Relaxed point defects in ZnInON (Pca21)

Each is one defect in a periodic cell, named by the atoms that it adds and removes. Nearby atoms may have rearranged, and its site needn't be the most stable one. Unless it was free, the lattice is the bulk crystal's, which may come from another functional.

In in place of one N atom (In17N15O16Zn16, charge +1, atomic moments summing to 0.7 μB), loosely relaxed in r2SCAN:
64
Lattice="-5.875 -6.8174 5.4636 5.875 -6.8174 5.4636 -5.875 6.8174 5.4636" pbc="T T T"
O -0.55 -0.792 0.7
Zn -0.498 -0.844 2.712
N -2.617 2.368 3.342
N 0.451 -2.411 3.379
O -2.365 -0.726 3.431
In -5.408 -2.55 5.441
Zn -5.283 0.902 5.415
Zn -5.37 -6.066 5.476
Zn 0.459 -6.025 5.463
In -2.433 -4.399 5.496
In 3.287 -4.33 5.467
In 0.476 -2.482 5.507
Zn -2.409 -0.803 5.461
In -2.426 2.487 5.457
In -5.419 4.271 5.46
N -6.357 -4.413 5.937
N -3.325 -2.495 5.916
N -0.387 -4.352 6.041
O 2.354 -6.131 6.121
N -6.311 2.416 6.125
O -3.501 -6.104 6.168
O -0.53 -0.734 6.167
O -3.46 0.731 6.167
O -0.637 -7.433 6.363
Zn -6.884 -0.055 7.665
In -3.426 -9.333 8.137
Zn 2.381 -6.071 8.144
In -6.522 -4.516 8.057
In -3.291 -2.479 8.089
Zn -3.449 -5.962 8.186
In -0.435 -4.337 8.171
Zn -0.458 -0.877 8.196
Zn -3.471 0.765 8.181
In -6.308 2.617 8.252
In 2.581 -9.367 8.391
Zn -0.583 -7.598 8.399
N 0.402 -9.339 8.698
N -2.485 -4.348 8.773
N 0.436 -2.502 8.805
O -5.429 0.647 8.823
N -8.336 2.372 8.833
N -2.651 2.438 8.816
O -2.489 -7.576 8.884
O -5.347 -6.061 8.88
O 0.546 -6.083 8.908
O -8.289 -0.702 8.853
O -2.311 -0.72 8.896
In -5.766 -1.994 9.071
Zn -2.568 -7.687 10.854
Zn -5.385 -5.967 10.931
In -2.473 -4.286 10.909
Zn -2.46 -0.889 10.915
Zn -8.297 -0.846 10.954
O -0.575 -7.546 11.399
N -9.232 -2.488 11.478
N -3.366 -9.292 11.596
O -3.474 -6.061 11.6
N -6.325 -4.42 11.668
In -5.422 -2.486 11.735
N -3.296 -2.49 11.697
Zn -3.541 -5.933 13.633
In -3.383 -9.353 13.72
In -6.47 -4.454 13.815
O -5.328 -6.124 14.388

In in place of one N atom (In17N15O16Zn16, charge +5, atomic moments summing to 0.7 μB), loosely relaxed in r2SCAN:
64
Lattice="-5.875 -6.8174 5.4636 5.875 -6.8174 5.4636 -5.875 6.8174 5.4636" pbc="T T T"
O -0.46 -0.713 0.684
Zn -0.455 -0.877 2.692
In -3.127 -2.511 2.956
N 0.449 -2.473 3.308
N -2.463 2.581 3.443
O -2.32 -0.636 3.467
In 3.298 -4.297 5.324
Zn -5.388 -5.987 5.353
In -5.412 -2.511 5.374
In 0.414 -2.47 5.427
Zn -5.41 0.809 5.389
In -5.386 4.317 5.45
Zn 0.481 -5.99 5.472
In -2.432 -4.344 5.5
Zn -2.405 -0.856 5.483
In -2.635 2.294 5.688
N -3.401 -2.483 6.044
O -6.47 -0.788 6.033
N -0.403 -4.35 6.079
O -0.543 -0.681 6.148
N -6.208 2.441 6.076
O -3.58 -5.972 6.219
O 2.401 -6.048 6.161
O -3.583 0.578 6.206
In -6.489 -4.694 7.924
Zn -6.55 -0.468 7.914
In -3.406 -9.284 8.138
In -3.222 -2.507 8.147
Zn 2.441 -5.973 8.18
In -0.491 -4.319 8.196
Zn -0.51 -0.824 8.165
Zn -3.485 0.752 8.241
In -6.269 2.505 8.199
Zn -0.524 -7.597 8.293
Zn -3.463 -5.949 8.252
N 0.524 -9.285 8.627
N -2.56 2.446 8.644
O -2.399 -7.546 8.835
O 0.568 -6.056 8.846
N 0.344 -2.463 8.802
N -8.302 2.364 8.849
O -5.34 -6.091 8.889
N -2.549 -4.338 8.857
O -8.235 -0.872 8.879
O -2.408 -0.759 8.926
O -5.355 0.657 8.897
In -7.066 -2.534 9.85
Zn -2.539 -7.634 10.86
Zn -5.397 -5.909 10.902
In -2.388 -4.32 10.976
Zn -2.355 -0.778 10.959
Zn -8.484 -0.654 11.097
N -0.494 -11.158 11.354
N -3.402 -9.283 11.439
N -6.334 -4.195 11.417
N -9.133 -2.479 11.424
O -6.459 -0.82 11.494
O -3.499 -6.039 11.604
N -3.07 -2.44 11.706
In -5.1 -2.439 11.774
In -3.592 -9.353 13.512
Zn -3.459 -5.952 13.608
In -6.376 -4.358 13.684
O -5.321 -6.072 14.277

In in place of one N atom (In17N15O16Zn16, charge -1, atomic moments summing to 0.7 μB), loosely relaxed in r2SCAN:
64
Lattice="-5.875 -6.8174 5.4636 5.875 -6.8174 5.4636 -5.875 6.8174 5.4636" pbc="T T T"
O -0.531 -0.79 0.681
Zn -0.497 -0.854 2.703
N 0.455 -2.421 3.348
N -2.525 2.38 3.303
O -2.346 -0.712 3.449
Zn -5.339 -6.088 5.437
Zn 0.455 -6.071 5.431
Zn -5.289 0.922 5.426
In -2.349 2.497 5.43
In -5.381 4.287 5.43
In -2.41 -4.412 5.491
In 3.277 -4.334 5.469
In -5.419 -2.52 5.497
In 0.486 -2.498 5.47
Zn -2.395 -0.792 5.467
N -3.3 -2.497 5.903
N -0.365 -4.362 6.039
O 2.361 -6.135 6.125
O -0.515 -0.751 6.144
O -3.444 0.754 6.149
N -6.298 2.467 6.07
O -3.496 -6.101 6.18
O -0.664 -7.38 6.431
Zn -6.687 -0.265 7.812
In -6.374 -4.488 7.984
In -3.415 -9.342 8.122
In -3.235 -2.513 8.072
Zn -3.435 -5.97 8.213
Zn 2.433 -6.043 8.15
In -0.379 -4.346 8.163
Zn -0.421 -0.866 8.161
Zn -3.449 0.787 8.179
In -6.343 2.635 8.188
In 2.57 -9.345 8.422
Zn -0.569 -7.583 8.417
N 0.415 -9.302 8.726
N -2.417 -4.377 8.766
N 0.476 -2.497 8.776
O -5.375 0.857 8.826
N -8.345 2.396 8.839
N -2.636 2.457 8.819
O -2.484 -7.593 8.898
O -5.318 -6.138 8.887
O 0.596 -6.077 8.918
O -8.338 -0.663 8.865
O -2.279 -0.709 8.881
In -5.675 -2.167 9.079
Zn -2.552 -7.666 10.876
Zn -5.396 -5.938 10.909
In -2.468 -4.253 10.9
Zn -2.457 -0.898 10.902
Zn -8.256 -0.84 10.932
N -0.486 -11.26 11.259
O -0.588 -7.485 11.379
N -9.204 -2.488 11.462
N -3.367 -9.284 11.582
O -3.476 -6.036 11.568
In -5.412 -2.477 11.658
N -6.311 -4.454 11.773
N -3.243 -2.481 11.754
Zn -3.496 -5.92 13.585
In -3.329 -9.341 13.712
In -6.436 -4.431 13.907
O -5.282 -6.141 14.359

In in place of one Zn atom (In17N16O16Zn15, charge +1), loosely relaxed in r2SCAN:
64
Lattice="-5.875 -6.8174 5.4636 5.875 -6.8174 5.4636 -5.875 6.8174 5.4636" pbc="T T T"
O -0.574 -0.807 0.711
Zn -0.514 -0.854 2.782
N 0.425 -2.475 3.342
N -2.543 2.467 3.341
O -2.403 -0.75 3.426
In -5.36 -6.006 5.455
Zn 0.507 -5.983 5.466
In -2.406 -4.272 5.478
In 3.37 -4.291 5.467
In -5.4 -2.476 5.467
In 0.486 -2.496 5.469
Zn -2.45 -0.825 5.46
Zn -5.377 0.82 5.463
In -2.493 2.503 5.468
In -5.405 4.243 5.476
N -6.331 -4.308 6.113
N -0.384 -4.345 6.085
N -3.36 -2.463 6.071
O -0.545 -0.742 6.132
N -6.305 2.432 6.089
O -0.527 -7.561 6.16
O -3.405 -6.068 6.177
O 2.41 -6.07 6.151
O -6.423 -0.748 6.158
O -3.484 0.744 6.161
Zn -0.523 -0.868 8.147
In -3.411 -9.32 8.202
In 2.464 -9.331 8.211
Zn -0.488 -7.65 8.195
Zn 2.438 -5.991 8.191
In -0.457 -4.315 8.211
In -3.413 -2.507 8.199
Zn -6.368 -0.826 8.192
Zn -3.438 0.83 8.195
In -6.343 2.494 8.214
Zn -3.407 -5.98 8.254
In -6.37 -4.284 8.267
N 0.417 -9.292 8.806
O -5.333 -6.066 8.845
N -2.503 -4.338 8.803
N 0.417 -2.453 8.818
N -5.449 -2.449 8.806
N -8.392 2.46 8.821
N -2.514 2.462 8.804
O -2.386 -7.572 8.887
O 0.546 -6.076 8.892
O -8.27 -0.739 8.886
O -2.39 -0.747 8.887
O -5.327 0.743 8.897
Zn -2.435 -7.647 10.921
Zn -5.38 -5.981 10.914
In -2.461 -4.304 10.93
In -5.393 -2.496 10.932
Zn -8.267 -0.862 10.915
Zn -2.49 -0.849 10.909
N -3.357 -9.263 11.545
N -6.31 -4.346 11.488
N -9.242 -2.451 11.536
O -3.485 -6.064 11.59
N -3.363 -2.476 11.55
Zn -3.389 -5.979 13.605
In -6.372 -4.278 13.607
In -3.417 -9.312 13.67
O -5.331 -6.067 14.276

O in place of one N atom (In40N39O41Zn40, charge +1), relaxed in r2SCAN:
160
Lattice="0 13.6349 0 5.875 6.8174 -10.9271 -11.7499 6.8174 -5.4636" pbc="T T T"
In -3.406 11.126 -13.656
Zn -6.374 12.787 -13.664
Zn -0.495 12.794 -13.671
Zn -3.431 14.456 -13.671
In -6.383 16.079 -13.65
Zn -0.49 19.624 -13.662
Zn -6.406 19.678 -13.679
Zn -3.427 21.3 -13.67
In -0.472 22.962 -13.662
In -0.475 16.135 -13.644
In -3.347 17.942 -13.649
In -6.341 22.959 -13.645
N 0.424 11.169 -13.056
N -5.446 11.168 -13.047
O -2.394 12.888 -12.974
O -5.329 14.382 -12.967
O 0.534 14.379 -12.97
N -2.539 16.094 -13.036
O -5.446 17.978 -13.028
N 0.409 17.986 -13.047
O -2.411 19.706 -12.971
O -5.323 21.166 -12.967
O 0.54 21.203 -12.973
N -2.512 22.918 -13.049
In -2.461 9.333 -10.917
In 3.409 9.329 -10.925
In -5.401 11.126 -10.913
In 0.47 11.128 -10.925
Zn -8.315 12.799 -10.934
Zn -2.441 12.796 -10.933
Zn 3.431 12.799 -10.939
Zn -5.373 14.456 -10.923
Zn 0.498 14.462 -10.929
In -8.37 16.143 -10.899
In -2.458 16.129 -10.901
In 3.408 16.139 -10.913
In 0.475 17.947 -10.914
Zn -8.338 19.619 -10.92
Zn -2.428 19.638 -10.925
Zn 3.431 19.622 -10.934
Zn -5.367 21.298 -10.925
Zn 0.499 21.292 -10.933
In -8.341 22.956 -10.92
In -5.408 17.943 -10.835
N -6.308 16.098 -10.355
N -3.36 17.995 -10.356
N -6.3 9.279 -10.317
N -0.42 9.284 -10.315
N 5.461 9.294 -10.293
N -3.362 11.172 -10.314
N 2.516 11.171 -10.319
N -0.418 16.097 -10.319
N 5.452 16.087 -10.311
N 2.519 17.99 -10.318
O -6.42 19.703 -10.268
O 2.4 7.573 -10.236
O -6.42 12.889 -10.237
O -0.544 12.886 -10.239
O 5.339 12.865 -10.215
O -3.482 14.378 -10.237
O 2.398 14.374 -10.235
O -0.54 19.709 -10.24
O 5.331 19.712 -10.236
O -3.477 21.203 -10.237
Zn -3.432 7.653 -8.193
Zn 2.439 7.652 -8.197
In -6.35 9.327 -8.183
In -0.48 9.324 -8.183
In -9.286 11.127 -8.202
In -3.412 11.128 -8.181
In 2.442 11.125 -8.193
Zn -6.377 12.798 -8.195
Zn -0.499 12.801 -8.198
Zn -9.319 14.459 -8.194
Zn -3.43 14.462 -8.194
Zn 2.444 14.462 -8.198
In -6.354 16.133 -8.196
In -0.462 16.136 -8.184
In -9.297 17.946 -8.178
In -3.399 17.948 -8.198
In 2.471 17.942 -8.185
Zn -6.381 19.629 -8.2
Zn -0.487 19.621 -8.198
Zn -9.317 21.291 -8.195
N -8.395 9.286 -7.582
N -2.519 9.282 -7.58
N 3.359 9.295 -7.57
N -5.456 11.172 -7.583
N 0.415 11.171 -7.579
N -8.392 16.094 -7.6
N -2.512 16.101 -7.606
N 3.367 16.088 -7.588
N -5.452 17.987 -7.626
N 0.428 17.987 -7.594
O 3.483 6.076 -7.509
O -5.336 7.564 -7.51
O 0.548 7.57 -7.504
O -8.278 12.881 -7.503
O -2.395 12.887 -7.501
O 3.498 12.863 -7.502
O -5.336 14.384 -7.518
O 0.551 14.375 -7.507
O -8.275 19.708 -7.516
O -2.393 19.702 -7.518
In 0.469 4.313 -5.463
Zn -2.448 5.987 -5.473
Zn -11.255 7.653 -5.47
Zn -5.383 7.654 -5.466
Zn 0.49 7.651 -5.464
In -8.348 9.327 -5.455
In -11.278 11.122 -5.482
In -5.407 11.127 -5.45
Zn -8.32 12.804 -5.469
Zn -2.447 12.803 -5.46
Zn -11.254 14.463 -5.468
Zn -5.382 14.467 -5.473
Zn 0.493 14.465 -5.468
In -8.345 16.143 -5.464
In -2.472 16.141 -5.469
In -5.409 17.947 -5.48
Zn -8.319 19.62 -5.475
In -2.47 9.325 -5.448
In 0.457 11.13 -5.447
In -11.286 17.942 -5.449
N 2.514 4.352 -4.867
N -6.301 16.101 -4.871
N -0.428 16.098 -4.872
N -9.239 17.99 -4.863
N -3.368 17.988 -4.872
O -6.421 6.067 -4.786
O -0.549 6.069 -4.781
O -9.359 7.567 -4.776
O -3.487 7.564 -4.774
O 2.391 7.557 -4.773
N -6.31 9.281 -4.848
N -0.426 9.279 -4.849
N -9.256 11.179 -4.83
N -3.367 11.172 -4.85
N 2.502 11.174 -4.847
O -6.427 12.888 -4.774
O -0.549 12.892 -4.768
O -9.359 14.382 -4.776
O -3.487 14.387 -4.778
O 2.391 14.384 -4.772
In -0.478 2.502 -2.744
In -3.412 4.309 -2.737
Zn -0.502 5.983 -2.745
Zn -3.438 7.648 -2.733
In -0.481 9.321 -2.717
In -3.417 11.127 -2.717
Zn -0.503 12.8 -2.728
Zn -3.435 14.47 -2.737
N -2.512 2.466 -2.124
N 0.42 4.349 -2.138
N -2.523 9.279 -2.117
N 0.413 11.169 -2.117
O -2.396 6.066 -2.045
O 0.534 7.557 -2.039
O -2.403 12.889 -2.043
O 0.535 14.387 -2.04

N in place of one O atom (In40N41O39Zn40, charge -1), relaxed in r2SCAN:
160
Lattice="0 13.6349 0 5.875 6.8174 -10.9271 -11.7499 6.8174 -5.4636" pbc="T T T"
Zn -0.486 12.801 -13.657
In -0.455 16.144 -13.655
Zn -6.371 19.613 -13.663
Zn -0.495 19.617 -13.651
Zn -3.438 21.29 -13.655
In -6.354 22.94 -13.658
In -3.425 11.157 -13.641
Zn -6.335 12.847 -13.638
Zn -3.497 14.481 -13.631
In -6.318 16.075 -13.648
In -3.417 17.94 -13.643
In -0.479 22.963 -13.634
N -5.474 11.139 -13.064
N -2.483 16.106 -13.066
N -5.467 17.987 -13.064
N -2.526 22.929 -13.051
N 0.433 11.169 -13.044
O -2.358 12.886 -12.969
N -5.319 14.358 -12.965
O 0.56 14.384 -12.967
N 0.434 17.993 -13.046
O -2.393 19.711 -12.966
O -5.332 21.192 -12.963
O 0.543 21.202 -12.963
Zn -5.388 14.47 -11.012
In -2.48 9.329 -10.917
In 3.4 9.322 -10.913
In -5.419 11.145 -10.932
In 0.469 11.127 -10.913
Zn -8.308 12.802 -10.931
Zn -2.451 12.813 -10.94
Zn 3.432 12.805 -10.932
Zn 0.491 14.47 -10.931
In -8.323 16.136 -10.932
In -2.477 16.129 -10.933
In 3.409 16.138 -10.917
In -5.416 17.926 -10.931
In 0.464 17.94 -10.915
Zn -8.31 19.613 -10.929
Zn -2.451 19.612 -10.931
Zn 3.427 19.612 -10.934
Zn -5.384 21.286 -10.928
Zn 0.487 21.284 -10.924
In -8.34 22.957 -10.914
N -6.297 9.286 -10.316
N -0.435 9.281 -10.318
N 5.439 9.292 -10.347
N -3.372 11.178 -10.323
N 2.512 11.175 -10.323
N -6.299 16.092 -10.279
N -0.433 16.097 -10.317
N 5.453 16.091 -10.328
N -3.369 17.98 -10.321
N 2.507 17.98 -10.32
O 5.315 19.686 -10.271
O 2.383 7.558 -10.241
O -6.431 12.881 -10.201
O -0.541 12.885 -10.236
O 5.328 12.895 -10.243
O -3.465 14.384 -10.203
O 2.389 14.383 -10.235
O -6.414 19.7 -10.235
O -0.55 19.701 -10.231
O -3.484 21.196 -10.232
Zn -3.427 7.648 -8.19
Zn 2.443 7.649 -8.191
In -6.342 9.329 -8.185
In -0.476 9.327 -8.184
In -9.278 11.135 -8.18
In -3.408 11.132 -8.191
In 2.471 11.13 -8.189
Zn -6.357 12.81 -8.189
Zn -0.488 12.799 -8.199
Zn -9.3 14.472 -8.192
Zn -3.421 14.469 -8.191
Zn 2.44 14.466 -8.195
In -6.346 16.139 -8.163
In -0.474 16.142 -8.186
In -9.276 17.943 -8.189
In -3.411 17.941 -8.188
In 2.462 17.939 -8.186
Zn -6.36 19.616 -8.196
Zn -0.493 19.619 -8.188
Zn -9.304 21.287 -8.194
N -8.384 9.287 -7.591
N -2.518 9.285 -7.583
N 3.351 9.291 -7.6
N -5.445 11.172 -7.578
N 0.425 11.169 -7.589
N -8.39 16.101 -7.565
N -2.509 16.104 -7.572
N 3.356 16.092 -7.583
N -5.447 17.989 -7.571
N 0.42 17.986 -7.58
O 3.446 6.055 -7.502
O -5.326 7.566 -7.504
O 0.53 7.571 -7.499
O -8.263 12.894 -7.492
O -2.382 12.881 -7.5
O 3.479 12.892 -7.505
O -5.317 14.385 -7.478
O 0.543 14.382 -7.506
O -8.261 19.705 -7.514
O -2.395 19.701 -7.499
Zn -2.435 5.976 -5.461
Zn -5.373 7.644 -5.466
Zn 0.507 7.651 -5.46
In -8.333 9.331 -5.456
In -2.46 9.324 -5.452
In 0.483 11.123 -5.458
Zn -8.311 12.805 -5.455
Zn -2.433 12.797 -5.465
Zn -11.248 14.464 -5.474
Zn 0.503 14.469 -5.467
In -11.279 17.943 -5.459
Zn -8.316 19.632 -5.467
In 0.477 4.304 -5.448
Zn -11.257 7.646 -5.44
In -11.279 11.129 -5.449
In -5.395 11.129 -5.449
Zn -5.374 14.472 -5.448
In -2.459 16.141 -5.442
In -8.343 16.151 -5.435
In -5.396 17.94 -5.442
N -6.286 9.279 -4.86
N -0.418 9.281 -4.853
N -9.232 11.175 -4.851
N -3.352 11.169 -4.85
N 2.523 11.162 -4.858
N -9.238 18.001 -4.85
N 2.517 4.351 -4.849
O -6.411 6.066 -4.773
O -0.538 6.067 -4.772
O -9.34 7.577 -4.808
O -3.472 7.562 -4.774
O 2.397 7.568 -4.765
O -6.412 12.886 -4.763
O -0.534 12.882 -4.784
O -9.356 14.384 -4.768
O -3.474 14.376 -4.767
O 2.397 14.376 -4.775
N -6.299 16.098 -4.837
N -0.418 16.095 -4.845
N -3.354 17.986 -4.842
In -0.466 2.507 -2.709
In -3.403 4.31 -2.712
Zn -0.493 5.982 -2.732
Zn -3.425 7.655 -2.735
In -0.467 9.327 -2.722
In -3.402 11.13 -2.719
Zn -0.488 12.805 -2.738
Zn -3.433 14.47 -2.728
N -2.513 2.462 -2.122
N 0.428 4.358 -2.121
N -2.508 9.283 -2.122
N 0.43 11.172 -2.132
O -2.39 12.89 -2.053
O -2.391 6.076 -2.041
O 0.545 7.565 -2.048
O 0.548 14.381 -2.049
